Relaxed structures: Pnma Co2Si(101) on P21/m HfSe3(001)

2 cells of Co2Si(101) on 3 of HfSe3(001), with [010] along [010]; the film is strained by +1.7% and −4.8% in the plane and +1.6% along its normal. The learned potential PET-MAD placed the film on the substrate, for up to three pairs of terminations. DFT then relaxed up to 6 Å on each side of the interface, with the rest of the substrate held and the rest of the film rigid, and the same atoms of each slab alone.

The strained slab of Pnma Co2Si(101) alone (48 Co and 24 Si atoms), relaxed in r2SCAN+rVV10:
72
Lattice="3.723 0 0 0 16.1297 0 0 0 24" pbc="T T F"
Si 0.481 2.889 6.715
Co 2.342 6.746 6.669
Si 0.481 10.954 6.715
Co 2.342 14.811 6.669
Co 2.342 1.629 7.008
Co 2.342 9.694 7.008
Co 0.481 7.95 7.086
Co 0.481 16.015 7.086
Co 2.342 4.138 7.204
Si 0.481 5.546 7.226
Co 2.342 12.203 7.203
Si 0.481 13.611 7.226
Si 2.342 8.039 8.496
Si 2.342 16.104 8.496
Co 0.481 1.572 8.737
Co 0.481 9.637 8.737
Co 0.481 4.111 9.012
Co 2.343 5.781 8.959
Co 0.481 12.175 9.012
Co 2.343 13.845 8.959
Si 2.343 2.84 9.118
Si 2.343 10.905 9.118
Co 0.481 7.367 9.593
Co 0.481 15.432 9.593
Co 2.343 0.989 10.473
Co 2.343 9.053 10.473
Si 0.481 5.481 10.795
Si 0.481 13.546 10.795
Co 2.343 4.238 10.928
Co 2.343 12.303 10.928
Co 0.481 2.556 10.964
Co 0.481 10.621 10.964
Co 2.342 6.737 11.261
Co 2.342 14.802 11.261
Si 0.481 0.337 11.604
Si 0.481 8.402 11.604
Si 2.344 2.508 12.389
Si 2.344 10.573 12.389
Co 0.481 4.187 12.733
Co 0.481 12.252 12.733
Co 2.343 0.305 13.009
Co 2.343 8.37 13.009
Co 0.48 6.689 13.082
Co 0.48 14.754 13.082
Si 2.342 5.437 13.177
Si 2.342 13.502 13.177
Co 0.481 1.881 13.514
Co 0.481 9.946 13.514
Co 2.341 3.568 14.407
Co 2.341 11.633 14.407
Si 0.48 0.033 14.866
Si 0.48 8.098 14.866
Co 0.482 5.125 15.02
Co 2.341 6.829 14.966
Co 0.482 13.19 15.02
Co 2.341 14.893 14.966
Co 2.342 1.288 15.221
Co 2.342 9.353 15.221
Si 0.48 2.876 15.503
Si 0.48 10.941 15.503
Si 2.342 5.307 16.642
Si 2.342 13.372 16.642
Co 0.48 6.759 16.772
Co 0.48 14.823 16.772
Co 2.341 2.941 16.913
Co 2.341 11.006 16.913
Co 0.482 1.223 16.996
Co 0.482 9.288 16.996
Si 2.343 8.047 17.17
Si 2.343 16.111 17.17
Co 0.479 4.208 17.303
Co 0.479 12.273 17.303

The interface (48 Co, 18 Hf, 54 Se and 24 Si atoms), relaxed in r2SCAN+rVV10:
144
Lattice="3.723 0 0 0 16.1297 0 0 0 51.2" pbc="T T F"
Se 0.925 2.143 6.677
Se 0.932 5.163 6.656
Se 0.925 7.519 6.677
Se 0.932 10.54 6.656
Se 0.925 12.896 6.677
Se 0.932 15.916 6.656
Hf 2.79 0.96 8.278
Hf 2.79 6.336 8.278
Hf 2.79 11.713 8.278
Se 2.792 3.65 9.267
Se 2.792 9.026 9.267
Se 2.792 14.403 9.267
Se 0.93 0.956 10.248
Se 0.93 6.333 10.248
Se 0.93 11.709 10.248
Hf 0.931 3.645 11.235
Hf 0.931 9.022 11.235
Hf 0.931 14.398 11.235
Se 2.792 2.452 12.832
Se 2.792 7.828 12.832
Se 2.792 13.205 12.832
Se 2.792 4.816 12.864
Se 2.792 10.193 12.864
Se 2.792 15.569 12.864
Se 0.931 1.014 16.075
Se 0.931 3.378 16.107
Se 0.931 6.39 16.075
Se 0.931 8.754 16.107
Se 0.931 11.767 16.075
Se 0.931 14.131 16.107
Hf 2.792 2.184 17.705
Hf 2.792 7.561 17.705
Hf 2.792 12.937 17.705
Se 2.792 4.875 18.683
Se 2.792 10.252 18.683
Se 2.792 15.629 18.683
Se 0.931 2.185 19.671
Se 0.931 7.561 19.671
Se 0.931 12.938 19.671
Hf 0.931 4.876 20.65
Hf 0.931 10.253 20.65
Hf 0.931 15.629 20.65
Se 2.792 3.683 22.247
Se 2.792 9.059 22.247
Se 2.792 14.436 22.247
Se 2.792 0.67 22.28
Se 2.792 6.047 22.28
Se 2.792 11.423 22.28
Se 0.931 2.244 25.49
Se 0.931 4.609 25.522
Se 0.931 7.621 25.49
Se 0.931 9.985 25.522
Se 0.931 12.998 25.49
Se 0.931 15.362 25.522
Hf 2.792 3.415 27.12
Hf 2.792 8.792 27.12
Hf 2.792 14.168 27.12
Se 2.586 11.459 27.997
Se 2.932 0.696 28.156
Se 2.871 6.123 28.181
Se 0.896 14.105 29.036
Se 0.986 3.351 29.098
Se 0.974 8.787 29.163
Hf 0.599 11.339 29.935
Hf 1.105 0.558 30.075
Hf 1.051 6.109 30.191
Se 2.41 12.565 31.256
Se 2.895 4.619 31.485
Se 3.101 7.516 31.759
Se 3.201 15.481 31.821
Se 0.771 1.986 32.235
Se 0.134 10.258 32.724
Co 3.424 5.906 33.413
Si 1.906 12.675 33.611
Co 3.713 0.494 33.812
Si 1.748 4.426 33.806
Co 0.031 14.208 33.84
Co 3.64 8.37 33.956
Co 1.94 10.397 34.089
Co 1.776 2.245 34.259
Si 1.741 7.228 34.418
Si 1.842 15.512 34.454
Co 0.047 11.973 34.758
Co 3.649 3.916 34.945
Co 1.863 13.573 35.647
Si 3.69 1.855 35.758
Co 1.835 5.466 35.766
Si 3.711 9.945 35.795
Co 3.678 7.066 36.041
Co 1.837 8.762 36.115
Co 3.713 15.209 36.063
Co 1.842 0.731 36.268
Co 1.865 11.242 36.425
Co 1.832 3.166 36.503
Si 0 12.946 36.8
Si 3.697 4.893 36.908
Si 1.829 7.046 37.56
Si 1.85 15.062 37.56
Co 3.701 0.607 37.923
Co 3.705 8.68 37.852
Co 3.716 11.175 38.224
Co 1.856 12.879 38.207
Co 3.698 3.104 38.262
Co 1.835 4.82 38.253
Si 1.838 1.853 38.399
Si 1.849 9.919 38.354
Co 3.695 6.421 38.748
Co 3.713 14.473 38.742
Co 1.843 8.021 39.628
Co 1.843 16.085 39.628
Si 3.705 4.515 40.022
Si 3.705 12.58 40.022
Co 3.705 1.554 40.179
Co 1.843 3.264 40.156
Co 3.705 9.619 40.179
Co 1.843 11.328 40.156
Co 1.843 5.761 40.45
Co 1.843 13.826 40.45
Si 3.705 7.426 40.784
Si 3.705 15.491 40.784
Si 1.844 1.514 41.573
Si 1.844 9.579 41.573
Co 3.705 3.176 41.955
Co 3.705 11.241 41.955
Co 3.704 5.712 42.231
Co 1.845 7.359 42.22
Co 3.704 13.777 42.231
Co 1.845 15.424 42.22
Si 1.843 4.417 42.324
Si 1.843 12.482 42.324
Co 3.705 0.82 42.704
Co 3.705 8.884 42.704
Co 1.843 2.548 43.613
Co 1.843 10.613 43.613
Co 3.705 4.199 44.097
Co 1.844 5.78 44.057
Co 3.705 12.264 44.097
Co 1.844 13.845 44.057
Si 3.706 7.015 44.185
Si 3.706 15.08 44.185
Co 1.846 0.295 44.372
Co 1.846 8.36 44.372
Si 3.704 1.916 44.671
Si 3.704 9.981 44.671

The strained slab of Pnma Co2Si(101) alone (48 Co and 24 Si atoms), relaxed in r2SCAN+rVV10:
72
Lattice="3.723 0 0 0 16.1297 0 0 0 24" pbc="T T F"
Si 1.879 4.465 6.508
Si 1.879 12.53 6.508
Co 0.018 6.101 6.8
Co 0.018 14.165 6.8
Si 1.879 7.439 6.918
Si 1.879 15.504 6.918
Co 0.018 0.596 7.098
Co 1.879 2.187 7.07
Co 0.018 8.661 7.098
Co 1.879 10.252 7.07
Co 0.018 3.87 7.577
Co 0.018 11.935 7.577
Co 1.879 5.553 8.491
Co 1.879 13.617 8.491
Si 0.018 1.962 8.808
Si 0.018 10.027 8.808
Co 1.879 0.682 8.962
Co 0.018 7.089 8.95
Co 1.879 8.746 8.962
Co 0.018 15.154 8.95
Co 1.879 3.219 9.229
Co 1.879 11.284 9.229
Si 0.018 4.867 9.608
Si 0.018 12.932 9.608
Si 1.879 7.019 10.385
Si 1.879 15.084 10.385
Co 0.018 0.608 10.725
Co 0.018 8.673 10.725
Co 0.018 3.111 11.036
Co 1.879 4.818 11.022
Co 0.018 11.176 11.036
Co 1.879 12.883 11.022
Si 1.879 1.861 11.168
Si 1.879 9.926 11.168
Co 0.018 6.402 11.556
Co 0.018 14.466 11.556
Co 1.879 8.027 12.433
Co 1.879 16.091 12.433
Si 0.018 4.521 12.827
Si 0.018 12.586 12.827
Co 0.018 1.56 12.984
Co 1.879 3.27 12.96
Co 0.018 9.625 12.984
Co 1.879 11.334 12.96
Co 1.879 5.768 13.255
Co 1.879 13.832 13.255
Si 0.018 7.432 13.589
Si 0.018 15.497 13.589
Si 1.88 1.52 14.378
Si 1.88 9.585 14.378
Co 0.018 3.183 14.759
Co 0.018 11.247 14.759
Co 0.017 5.718 15.035
Co 1.881 7.365 15.024
Co 0.017 13.783 15.035
Co 1.881 15.43 15.024
Si 1.879 4.423 15.129
Si 1.879 12.488 15.129
Co 0.018 0.825 15.509
Co 0.018 8.89 15.509
Co 1.879 2.554 16.418
Co 1.879 10.619 16.418
Co 0.018 4.205 16.902
Co 1.88 5.786 16.862
Co 0.018 12.27 16.902
Co 1.88 13.851 16.862
Si 0.019 7.021 16.99
Si 0.019 15.086 16.99
Co 1.882 0.301 17.177
Co 1.882 8.366 17.177
Si 0.017 1.922 17.476
Si 0.017 9.987 17.476

The interface (48 Co, 18 Hf, 54 Se and 24 Si atoms), relaxed in r2SCAN+rVV10:
144
Lattice="3.723 0 0 0 16.1297 0 0 0 51.84" pbc="T T F"
Se 0.925 2.143 6.776
Se 0.932 5.163 6.755
Se 0.925 7.519 6.776
Se 0.932 10.54 6.755
Se 0.925 12.896 6.776
Se 0.932 15.916 6.755
Hf 2.79 0.96 8.377
Hf 2.79 6.336 8.377
Hf 2.79 11.713 8.377
Se 2.792 3.65 9.366
Se 2.792 9.026 9.366
Se 2.792 14.403 9.366
Se 0.93 0.956 10.347
Se 0.93 6.333 10.347
Se 0.93 11.709 10.347
Hf 0.931 3.645 11.334
Hf 0.931 9.022 11.334
Hf 0.931 14.398 11.334
Se 2.792 2.452 12.931
Se 2.792 7.828 12.931
Se 2.792 13.205 12.931
Se 2.792 4.816 12.963
Se 2.792 10.193 12.963
Se 2.792 15.569 12.963
Se 0.931 1.014 16.174
Se 0.931 3.378 16.206
Se 0.931 6.39 16.174
Se 0.931 8.754 16.206
Se 0.931 11.767 16.174
Se 0.931 14.131 16.206
Hf 2.792 2.184 17.804
Hf 2.792 7.561 17.804
Hf 2.792 12.937 17.804
Se 2.792 4.875 18.782
Se 2.792 10.252 18.782
Se 2.792 15.629 18.782
Se 0.931 2.185 19.77
Se 0.931 7.561 19.77
Se 0.931 12.938 19.77
Hf 0.931 4.876 20.749
Hf 0.931 10.253 20.749
Hf 0.931 15.629 20.749
Se 2.792 3.683 22.346
Se 2.792 9.059 22.346
Se 2.792 14.436 22.346
Se 2.792 0.67 22.379
Se 2.792 6.047 22.379
Se 2.792 11.423 22.379
Se 0.931 2.244 25.589
Se 0.931 4.609 25.621
Se 0.931 7.621 25.589
Se 0.931 9.985 25.621
Se 0.931 12.998 25.589
Se 0.931 15.362 25.621
Hf 2.792 3.415 27.219
Hf 2.792 8.792 27.219
Hf 2.792 14.168 27.219
Se 2.812 0.715 28.234
Se 2.768 6.106 28.223
Se 2.833 11.496 28.246
Se 0.949 3.427 29.165
Se 0.922 8.782 29.16
Se 0.939 14.173 29.202
Hf 0.976 0.671 30.215
Hf 0.906 6.103 30.169
Hf 1.014 11.541 30.211
Se 2.88 2.1 31.541
Se 2.876 10.082 31.563
Se 2.857 4.861 31.788
Se 2.558 7.406 31.818
Se 2.889 12.89 31.815
Se 2.726 15.467 31.864
Co 3.206 1.854 33.833
Co 1.501 16.081 33.781
Si 1.339 3.069 33.939
Co 1.54 8.036 33.867
Co 3.278 9.938 33.863
Si 1.408 11.138 33.944
Co 3.212 4.415 34.126
Co 3.266 12.481 34.121
Si 1.341 5.945 34.56
Si 1.378 14.005 34.554
Si 3.256 0.051 35.252
Si 3.295 8.113 35.261
Co 1.337 1.623 35.653
Co 1.359 9.699 35.67
Si 3.207 2.915 36.041
Co 1.346 4.176 35.976
Co 3.222 5.912 35.978
Co 1.36 12.245 35.983
Co 3.238 13.979 35.975
Si 3.225 10.986 36.055
Co 1.394 7.464 36.495
Co 1.384 15.529 36.475
Co 3.231 1.032 37.349
Co 3.236 9.097 37.355
Si 1.368 5.583 37.748
Si 1.372 13.655 37.748
Co 1.37 2.611 37.889
Co 3.228 4.307 37.866
Co 1.374 10.68 37.897
Co 3.232 12.378 37.873
Co 3.235 6.826 38.208
Co 3.236 14.896 38.203
Si 1.371 0.419 38.53
Si 1.375 8.488 38.536
Si 3.234 2.57 39.315
Si 3.234 10.635 39.315
Co 1.371 4.248 39.647
Co 1.371 12.313 39.647
Co 3.233 0.379 39.95
Co 3.233 8.444 39.95
Co 1.37 6.754 39.985
Co 1.37 14.819 39.985
Si 3.233 5.491 40.11
Si 3.233 13.556 40.11
Co 1.371 1.965 40.489
Co 1.371 10.03 40.489
Co 3.231 3.586 41.333
Co 3.231 11.651 41.333
Si 1.37 0.093 41.79
Si 1.37 8.158 41.79
Co 1.371 5.206 41.874
Co 3.231 6.914 41.893
Co 1.371 13.271 41.874
Co 3.231 14.979 41.893
Co 3.232 1.332 42.206
Co 3.232 9.397 42.206
Si 1.37 2.98 42.528
Si 1.37 11.045 42.528
Si 3.233 5.068 43.188
Si 3.233 13.133 43.188
Co 1.37 6.772 43.712
Co 1.37 14.837 43.712
Co 1.371 1.242 43.922
Co 1.371 9.307 43.922
Co 3.232 2.924 43.956
Co 3.232 10.989 43.956
Si 3.232 0.004 44.194
Si 3.232 8.069 44.194
Co 1.372 4.446 44.339
Co 1.372 12.511 44.339
Co 3.231 5.998 45.121
Co 3.231 14.063 45.121

The strained slab of Pnma Co2Si(101) alone (48 Co and 24 Si atoms), relaxed in r2SCAN+rVV10:
72
Lattice="3.723 0 0 0 16.1297 0 0 0 25.6" pbc="T T F"
Si 1.403 3.062 7.077
Si 1.403 11.127 7.077
Co 1.403 0.096 7.29
Co 3.265 1.819 7.295
Co 1.403 8.161 7.29
Co 3.265 9.884 7.295
Co 3.265 4.357 7.514
Co 3.265 12.422 7.514
Si 1.403 5.952 7.809
Si 1.403 14.017 7.809
Si 3.265 0.014 8.619
Si 3.265 8.079 8.619
Co 1.403 1.686 9.009
Co 1.404 9.751 9.009
Co 1.403 4.215 9.296
Co 3.265 5.899 9.305
Co 1.403 12.28 9.296
Co 3.265 13.964 9.305
Si 3.265 2.95 9.386
Si 3.265 11.015 9.386
Co 1.403 7.465 9.813
Co 1.403 15.53 9.813
Co 3.265 1.055 10.683
Co 3.265 9.12 10.683
Si 1.403 5.596 11.078
Si 1.403 13.661 11.078
Co 1.404 2.64 11.226
Co 3.265 4.328 11.214
Co 1.404 10.705 11.226
Co 3.265 12.393 11.214
Co 3.265 6.843 11.536
Co 3.265 14.908 11.536
Si 1.404 0.437 11.86
Si 1.404 8.502 11.86
Si 3.266 2.59 12.65
Si 3.266 10.655 12.65
Co 1.403 4.268 12.982
Co 1.403 12.333 12.982
Co 3.265 0.399 13.285
Co 1.402 6.774 13.32
Co 3.265 8.464 13.285
Co 1.402 14.839 13.32
Si 3.265 5.511 13.445
Si 3.265 13.576 13.445
Co 1.404 1.986 13.824
Co 1.404 10.05 13.824
Co 3.263 3.606 14.668
Co 3.263 11.671 14.668
Si 1.402 0.114 15.125
Si 1.402 8.179 15.125
Co 1.403 5.226 15.209
Co 3.263 6.935 15.228
Co 1.403 13.291 15.209
Co 3.263 14.999 15.228
Co 3.264 1.352 15.541
Co 3.264 9.417 15.541
Si 1.402 3 15.863
Si 1.402 11.065 15.863
Si 3.266 5.088 16.523
Si 3.266 13.153 16.523
Co 1.402 6.792 17.047
Co 1.402 14.857 17.047
Co 1.403 1.263 17.257
Co 3.265 2.944 17.291
Co 1.403 9.328 17.257
Co 3.265 11.009 17.291
Si 3.264 0.024 17.529
Si 3.264 8.089 17.529
Co 1.404 4.466 17.674
Co 1.404 12.531 17.674
Co 3.263 6.018 18.456
Co 3.263 14.083 18.456
